Relaxed structures: Cmm2 V2MoO8(010) on I41/amd TiO2(101)

4 cells of V2MoO8(010) on 3 of TiO2(101), with [101] along [1-1-1]; the film is strained by +2.5% and −2.9% in the plane and +0.8% along its normal. The learned potential PET-MAD placed the film on the substrate, for up to three pairs of terminations. DFT then relaxed up to 6 Å on each side of the interface, with the rest of the substrate held and the rest of the film rigid, and the same atoms of each slab alone.

The interface (12 Mo, 168 O, 36 Ti and 24 V atoms), relaxed in r2SCAN+rVV10:
240
Lattice="1.8927 5.1208 0 -9.4633 5.1208 0 0 0 64" pbc="T T F"
O -0.004 0.949 7.553
O -5.682 6.07 7.553
O -1.897 6.07 7.553
O -1.895 3.062 8.186
O -7.573 8.183 8.186
O -3.788 8.183 8.186
Ti -3.789 2.561 8.408
Ti -0.004 2.561 8.408
Ti -5.682 7.681 8.408
O -7.574 4.516 8.957
O -3.788 4.516 8.957
O -0.003 4.516 8.957
Ti -5.687 4.893 8.976
Ti -1.901 4.893 8.976
Ti -7.579 10.013 8.976
O -0.002 1.625 9.917
O -5.68 6.746 9.917
O -1.895 6.746 9.917
O -5.679 4.502 11.014
O -1.894 4.502 11.014
O -7.572 9.622 11.014
Ti 0.004 1.137 11.812
Ti -5.674 6.258 11.812
Ti -1.888 6.258 11.812
O -1.893 1.54 11.938
O -7.571 6.661 11.938
O -3.785 6.661 11.938
O -3.785 3.019 12.493
O 0 3.019 12.493
O -5.678 8.139 12.493
Ti -5.678 3.386 12.639
Ti -1.893 3.386 12.639
Ti -7.571 8.506 12.639
O 0 0.108 13.372
O -5.678 5.229 13.372
O -1.893 5.229 13.372
O -1.893 3.053 14.544
O -7.571 8.174 14.544
O -3.785 8.174 14.544
Ti -5.678 4.897 15.277
Ti -1.893 4.897 15.277
Ti -7.571 10.018 15.277
O -7.571 5.264 15.423
O -3.785 5.264 15.423
O 0 5.264 15.423
O 0 1.62 16.01
O -5.678 6.74 16.01
O -1.893 6.74 16.01
Ti -1.893 1.986 16.156
Ti -7.571 7.107 16.156
Ti -3.785 7.107 16.156
O -5.678 3.83 16.89
O -1.893 3.83 16.89
O -7.571 8.951 16.89
O -1.893 1.654 18.061
O -7.571 6.775 18.061
O -3.785 6.775 18.061
Ti -5.678 3.498 18.794
Ti -1.893 3.498 18.794
Ti -7.571 8.618 18.794
O -3.785 3.865 18.94
O 0 3.865 18.94
O -5.678 8.985 18.94
O 0 0.221 19.528
O -5.678 5.341 19.528
O -1.893 5.341 19.528
Ti -7.571 5.708 19.674
Ti -3.785 5.708 19.674
Ti 0 5.708 19.674
O -1.893 2.431 20.407
O -7.571 7.552 20.407
O -3.785 7.552 20.407
O -7.571 5.376 21.578
O -3.785 5.376 21.578
O 0 5.376 21.578
Ti -1.893 2.099 22.311
Ti -7.571 7.219 22.311
Ti -3.785 7.219 22.311
O -3.781 2.459 22.444
O 0.004 2.458 22.454
O -5.683 7.6 22.45
O -5.681 3.941 23.038
O -1.884 3.937 23.013
O -7.572 9.057 23.068
Ti -7.564 4.309 23.173
Ti -3.783 4.32 23.172
Ti -0.004 4.328 23.166
O -3.792 6.14 23.894
O -0.002 6.114 23.941
O -7.565 6.158 23.911
O -3.74 3.954 25.046
O -0.058 3.912 25.101
O -5.646 9.137 25.108
Ti -7.575 5.856 25.798
O -0.012 1.054 25.906
Ti -3.746 5.787 25.859
Ti -0.008 5.783 25.898
O -5.684 6.19 25.991
O -1.865 6.173 25.959
O -3.781 7.695 26.411
O -7.554 7.688 26.504
Ti -0.017 2.916 26.637
O -1.885 2.456 26.705
Ti -3.816 2.956 26.668
Ti -5.667 8.033 26.651
O -3.7 4.729 27.357
O 0.038 4.597 27.479
O -7.758 4.823 27.496
O -5.473 7.522 28.49
O 0.493 1.808 28.588
O -4.139 2.643 28.572
V -8.356 5.512 29.114
O -1.734 3.882 29.181
O -7.714 9.528 29.437
V -3.381 3.832 29.511
V -0.102 4.733 29.529
O -0.296 6.281 29.596
O -6.622 5.411 29.8
O -3.889 5.543 29.823
V -5.308 6.498 29.802
O -3.64 3.276 31.104
O -0.217 4.287 31.212
O -8.572 6.082 31.181
O -5.244 7.506 31.166
O -2.542 1.403 32.903
O -4.675 5.086 32.934
Mo -8.56 6.288 32.944
Mo -3.794 3.647 33.039
O -2.117 4.243 32.99
Mo -0.278 4.872 33.048
O -3.314 7.453 32.961
O -7.245 4.239 33.149
O 1.523 4.818 33.088
O -6.855 6.993 33.052
Mo -5.14 7.684 33.114
O -0.03 2.574 33.16
O -3.701 3.351 34.901
O -0.389 4.631 34.901
O -8.433 5.912 34.901
O -5.121 7.192 34.901
O 0.381 2.657 36.625
V -3.84 3.7 36.626
V -0.528 4.981 36.626
O -4.35 5.217 36.625
V -8.572 6.261 36.626
O -1.038 6.497 36.625
V -5.259 7.541 36.626
O -5.77 9.058 36.625
O -2.042 4.004 37.068
O 1.27 5.284 37.068
O -6.773 6.565 37.068
O -3.461 7.845 37.068
O -3.698 3.366 38.644
O -0.386 4.646 38.644
O -8.43 5.926 38.644
O -5.118 7.206 38.644
V -0.765 0.5 39.086
O -1.277 2.016 39.087
V -5.497 3.06 39.086
V -2.184 4.34 39.086
O -6.008 4.576 39.087
O -2.696 5.856 39.087
V -6.916 6.901 39.086
O -7.428 8.417 39.087
O -2.047 3.992 40.81
O 1.266 5.272 40.81
O -6.778 6.552 40.81
O -3.466 7.832 40.81
Mo -0.721 0.423 42.696
O -1.29 2.022 42.696
Mo -5.452 2.984 42.696
O -3.623 3.164 42.694
Mo -2.14 4.264 42.696
O -0.311 4.445 42.694
O -6.021 4.583 42.696
O -8.355 5.725 42.694
O -2.709 5.863 42.696
Mo -6.872 6.824 42.696
O -5.043 7.005 42.694
O -7.441 8.424 42.696
O -2.046 3.991 44.579
O 1.267 5.271 44.579
O -6.777 6.552 44.579
O -3.465 7.832 44.579
V -0.764 0.5 46.304
O -1.275 2.017 46.303
V -5.496 3.06 46.304
V -2.184 4.341 46.304
O -6.006 4.577 46.303
O -2.694 5.857 46.303
V -6.915 6.901 46.304
O -7.426 8.418 46.303
O -3.698 3.364 46.746
O -0.386 4.644 46.746
O -8.429 5.925 46.746
O -5.117 7.205 46.746
O -2.042 4.006 48.322
O 1.27 5.286 48.322
O -6.774 6.566 48.322
O -3.462 7.846 48.322
O 0.379 2.656 48.765
V -3.84 3.7 48.764
V -0.528 4.981 48.764
O -4.352 5.216 48.765
V -8.572 6.261 48.764
O -1.04 6.497 48.765
V -5.26 7.541 48.764
O -5.772 9.057 48.765
O -3.703 3.352 50.489
O -0.391 4.632 50.489
O -8.434 5.912 50.489
O -5.122 7.192 50.489
O 0.379 2.656 52.368
Mo -3.76 3.635 52.371
O -1.942 3.788 52.364
Mo -0.448 4.915 52.371
O 1.37 5.068 52.364
O -4.353 5.216 52.368
Mo -8.492 6.196 52.371
O -6.673 6.348 52.364
O -1.041 6.497 52.368
Mo -5.18 7.476 52.371
O -3.361 7.629 52.364
O -5.772 9.057 52.368
O -3.698 3.345 54.254
O -0.386 4.625 54.254
O -8.429 5.906 54.254
O -5.117 7.186 54.254
V -3.758 3.566 55.981
V -0.446 4.846 55.981
V -8.49 6.127 55.981
V -5.178 7.407 55.981
O 0.357 2.467 56.153
O -4.375 5.027 56.153
O -1.063 6.308 56.153
O -5.795 8.868 56.153
O -2.056 3.826 56.439
O 1.256 5.106 56.439
O -6.788 6.387 56.439
O -3.476 7.667 56.439

The strained slab of Cmm2 V2MoO8(010) alone (12 Mo, 96 O and 24 V atoms), relaxed in r2SCAN+rVV10:
132
Lattice="1.8927 5.1208 0 -9.4633 5.1208 0 0 0 43.2" pbc="T T F"
O -4.055 2.984 7.605
O -5.177 7.893 7.769
O -1.614 4.162 8.057
O 1.525 4.994 8.106
O -6.892 5.819 8.237
O 0.497 2.489 8.266
O -4.007 5.506 8.41
V -3.289 3.908 8.611
V -8.584 6.115 8.661
V -5.351 6.613 8.662
V -0.162 4.889 8.792
O -2.392 1.307 8.967
O -3.697 3.489 10.332
O -0.201 4.305 10.441
O -8.584 6.039 10.404
O -5.286 7.118 10.355
O -0.834 6.537 12.073
Mo -4.05 3.547 12.181
O -7.446 4.058 12.187
O -2.259 4.294 12.23
Mo -0.591 4.866 12.231
O -4.934 4.987 12.247
O -3.404 7.356 12.151
Mo -5.359 7.498 12.216
O 1.38 4.787 12.299
Mo -8.818 6.156 12.275
O -7.043 6.925 12.276
O -0.271 2.454 12.388
O -3.686 3.331 14.076
O -0.374 4.611 14.076
O -8.418 5.891 14.076
O -5.106 7.171 14.076
O 0.397 2.636 15.8
V -3.824 3.68 15.801
V -0.512 4.96 15.801
O -4.335 5.197 15.8
V -8.556 6.24 15.801
O -1.023 6.477 15.8
V -5.244 7.521 15.801
O -5.754 9.037 15.8
O -2.026 3.984 16.244
O 1.286 5.264 16.244
O -6.758 6.544 16.244
O -3.446 7.824 16.244
O -3.683 3.345 17.82
O -0.371 4.625 17.82
O -8.415 5.905 17.82
O -5.102 7.186 17.82
V -0.749 0.479 18.262
O -1.261 1.995 18.262
V -5.481 3.04 18.262
V -2.169 4.32 18.262
O -5.993 4.556 18.262
O -2.681 5.836 18.262
V -6.9 6.88 18.262
O -7.412 8.396 18.262
O -2.031 3.971 19.986
O 1.281 5.252 19.986
O -6.763 6.532 19.986
O -3.451 7.812 19.986
Mo -0.705 0.403 21.871
O -1.274 2.002 21.871
Mo -5.437 2.963 21.871
O -3.607 3.144 21.869
Mo -2.125 4.244 21.871
O -0.295 4.424 21.869
O -6.006 4.562 21.871
O -8.339 5.704 21.869
O -2.694 5.843 21.871
Mo -6.856 6.804 21.871
O -5.027 6.985 21.869
O -7.425 8.403 21.871
O -2.03 3.971 23.755
O 1.282 5.251 23.755
O -6.762 6.531 23.755
O -3.45 7.811 23.755
V -0.749 0.479 25.48
O -1.259 1.996 25.478
V -5.481 3.04 25.48
V -2.168 4.32 25.48
O -5.991 4.556 25.478
O -2.679 5.837 25.478
V -6.9 6.88 25.48
O -7.41 8.397 25.478
O -3.682 3.344 25.922
O -0.37 4.624 25.922
O -8.414 5.904 25.922
O -5.102 7.184 25.922
O -2.027 3.985 27.498
O 1.285 5.265 27.498
O -6.759 6.546 27.498
O -3.446 7.826 27.498
O 0.395 2.635 27.941
V -3.825 3.68 27.94
V -0.513 4.96 27.94
O -4.337 5.196 27.941
V -8.556 6.24 27.94
O -1.025 6.476 27.941
V -5.244 7.521 27.94
O -5.756 9.037 27.941
O -3.687 3.331 29.664
O -0.375 4.611 29.664
O -8.419 5.892 29.664
O -5.107 7.172 29.664
O 0.394 2.636 31.543
Mo -3.745 3.615 31.546
O -1.926 3.767 31.539
Mo -0.432 4.895 31.546
O 1.386 5.048 31.539
O -4.337 5.196 31.543
Mo -8.476 6.175 31.546
O -6.658 6.328 31.539
O -1.025 6.476 31.543
Mo -5.164 7.455 31.546
O -3.346 7.608 31.539
O -5.757 9.037 31.543
O -3.682 3.325 33.429
O -0.37 4.605 33.429
O -8.414 5.885 33.429
O -5.102 7.165 33.429
V -3.742 3.546 35.156
V -0.43 4.826 35.156
V -8.474 6.106 35.156
V -5.162 7.386 35.156
O 0.372 2.447 35.328
O -4.359 5.007 35.328
O -1.047 6.287 35.328
O -5.779 8.848 35.328
O -2.041 3.806 35.614
O 1.271 5.086 35.614
O -6.772 6.366 35.614
O -3.46 7.646 35.614
